Relaxed crystal structures

Hg2GeF6 (R3m), relaxed in r2SCAN+rVV10:
{"group": "R3m", "cell": {"a": 5.668, "c": 18.66}, "sites": [["Hg", "3a", 0, 0, 0], ["Hg", "3a", 0, 0, 0.1361], ["Ge", "3a", 0, 0, 0.3088], ["F", "9b", 0.1523, 0.8477, 0.3589], ["F", "9b", 0.1854, 0.8146, 0.9134]]}

TlGeF3 (P1), relaxed in r2SCAN:
{"group": "P1", "cell": {"a": 4.684, "b": 4.629, "c": 5.07, "alpha": 109.29, "beta": 91.57, "gamma": 89.48}, "sites": [["Tl", "1a", 0, 0, 0], ["Ge", "1a", 0.459, 0.3555, 0.5737], ["F", "1a", 0.3836, 0.4139, 0.9418], ["F", "1a", 0.4516, 0.7766, 0.6574], ["F", "1a", 0.8488, 0.3637, 0.6526]]}

RbAgGeF6 (P312), relaxed in r2SCAN+rVV10:
{"group": "P312", "cell": {"a": 5.848, "c": 5.345}, "sites": [["Rb", "1a", 0, 0, 0], ["Ag", "1d", "1/3", "2/3", 0.5], ["Ge", "1f", "2/3", "1/3", 0.5], ["F", "6l", 0.4161, 0.0783, 0.6937]]}

LiGeF3 (R3m), relaxed in r2SCAN+rVV10:
{"group": "R3m", "cell": {"a": 5.605, "c": 7.113}, "sites": [["Li", "3a", 0, 0, 0], ["Ge", "3a", 0, 0, 0.4], ["F", "9b", 0.1819, 0.8181, 0.8981]]}

KAgGeF6 (P312), relaxed in r2SCAN+rVV10:
{"group": "P312", "cell": {"a": 5.811, "c": 4.957}, "sites": [["K", "1a", 0, 0, 0], ["Ag", "1d", "1/3", "2/3", 0.5], ["Ge", "1f", "2/3", "1/3", 0.5], ["F", "6l", 0.4121, 0.0781, 0.7082]]}

KLiGeF6 (P312), relaxed in r2SCAN+rVV10:
{"group": "P312", "cell": {"a": 5.074, "c": 5.65}, "sites": [["K", "1a", 0, 0, 0], ["Li", "1d", "1/3", "2/3", 0.5], ["Ge", "1f", "2/3", "1/3", 0.5], ["F", "6l", 0.3881, 0.0301, 0.6825]]}

NaLiGeF6 (P312), relaxed in r2SCAN+rVV10:
{"group": "P312", "cell": {"a": 5.005, "c": 4.788}, "sites": [["Na", "1a", 0, 0, 0], ["Li", "1d", "1/3", "2/3", 0.5], ["Ge", "1f", "2/3", "1/3", 0.5], ["F", "6l", 0.3778, 0.0287, 0.2872]]}

CsAgGeF6 (P312), relaxed in r2SCAN+rVV10:
{"group": "P312", "cell": {"a": 5.866, "c": 5.878}, "sites": [["Cs", "1a", 0, 0, 0], ["Ag", "1d", "1/3", "2/3", 0.5], ["Ge", "1f", "2/3", "1/3", 0.5], ["F", "6l", 0.4186, 0.0782, 0.6768]]}

Li2GeF6 (P321), relaxed in r2SCAN+rVV10:
{"group": "P321", "cell": {"a": 8.323, "c": 4.521}, "sites": [["Li", "3e", 0.3655, 0, 0], ["Li", "3f", 0.7004, 0, 0.5], ["Ge", "1a", 0, 0, 0], ["Ge", "2d", "1/3", "2/3", 0.4919], ["F", "6g", 0.097, 0.2063, 0.2235], ["F", "6g", 0.1278, 0.5787, 0.2667], ["F", "6g", 0.2229, 0.4601, 0.7164]]}

Rb2GeF6 (P63mc), relaxed in r2SCAN+rVV10:
{"group": "P6_3mc", "cell": {"a": 5.862, "c": 9.478}, "sites": [["Rb", "2a", 0, 0, 0], ["Rb", "2b", "1/3", "2/3", 0.2239], ["Ge", "2b", "1/3", "2/3", 0.8415], ["F", "6c", 0.1857, 0.8143, 0.7359], ["F", "6c", 0.4777, 0.5223, 0.9533]]}

K2GeF6 (P63mc), relaxed in r2SCAN+rVV10:
{"group": "P6_3mc", "cell": {"a": 5.634, "c": 9.144}, "sites": [["K", "2a", 0, 0, 0], ["K", "2b", "1/3", "2/3", 0.225], ["Ge", "2b", "1/3", "2/3", 0.8423], ["F", "6c", 0.1794, 0.8206, 0.7339], ["F", "6c", 0.4833, 0.5167, 0.9581]]}
